Monoclinic Ba4Hg2AsP3 from first principles

This crystal was derived from Ba2HgAs2 (Cmc21; itself a constructed crystal) by replacing 75% of the As by P in an ordered pattern.

How was it computed?
The geometry is from HSE06 (VASP, 520 eV cutoff) under symmetry constraints. Single-point runs followed with MS1 (VASP). Values from r2SCAN (VASP) and the machine-learned potential MACE-MPA-0 follow a separate relaxation.

Computing times, on virtual CPUs of a shared Intel Xeon server
Method | k-points | One run
HSE06 (VASP) | 4×2×4 | 12 min on 16 CPUs
r2SCAN (VASP) | 6×4×6 | 5.2 min on 6 CPUs
MS1 (VASP) | 6×4×6 | 10 min on 2 CPUs
M06-SX (VASP) | 3×2×3 | 4.3 min on 8 CPUs
MACE-MPA-0 | n/a | under 1 s on 1 CPU
One run is the wall time to compute the 10-atom cell from scratch, at fixed geometry with those k-points, plus any analysis of its bands, orbitals and charges, which differs between methods. Semilocal runs correct the energies, forces and stresses of HSE06 (VASP) for a coarse k-mesh, and a single run's time leaves them out.

Spin-orbit coupling is left out of the properties listed below, though the crystal holds Hg. The formation energy's elemental references include orthorhombic P. MS1 is a meta-GGA “made simple”, with one fitted parameter. MS1 typically makes a semiconductor's gap 0.6 eV too narrow. The HSE06 k-mesh is coarse, which can put its gap about 0.05 eV off.

Where are the atoms?
The crystal is monoclinic, Cm (No. 8), with a = 17.178 Å, b = 4.498 Å, c = 8.033 Å, β = 90.2°. Its sites are P 2a (0.8288, 0, 0.234), 2a (0.1704, 0, 0.733), 2a (0.5619, 0, 0.306); As 2a (0.4377, 0, 0.803); Ba 2a (0.9629, 0, 0.498), 2a (0.0396, 0, 0.005), 2a (0.7935, 0, 0.848), 2a (0.2050, 0, 0.349); Hg 2a (0.5993, 0, 0.646), 2a (0.4008, 0, 0.151).

What does the calculation predict?
Property | Method and value
Band gap (eV) | HSE06 gives 0.83, r2SCAN gives 0.49, MS1 gives 0.57
Formation energy (eV/atom) | HSE06 gives −0.966, r2SCAN gives −1.016, MACE-MPA-0 gives −0.812
Volume per atom (Å³) | HSE06 gives 31.04, r2SCAN gives 31.34, MACE-MPA-0 gives 31.80
Bulk modulus (GPa) | MACE-MPA-0 gives 37
Harmonic-mean electron mass (m_e) | r2SCAN gives 0.190
Harmonic-mean hole mass (m_e) | r2SCAN gives 0.31

In HSE06 the gap is direct; the valence edge is mainly P p and As p.

What is known of its stability?
At 0 K, MACE-MPA-0 finds no imaginary vibration in a supercell of 80 atoms.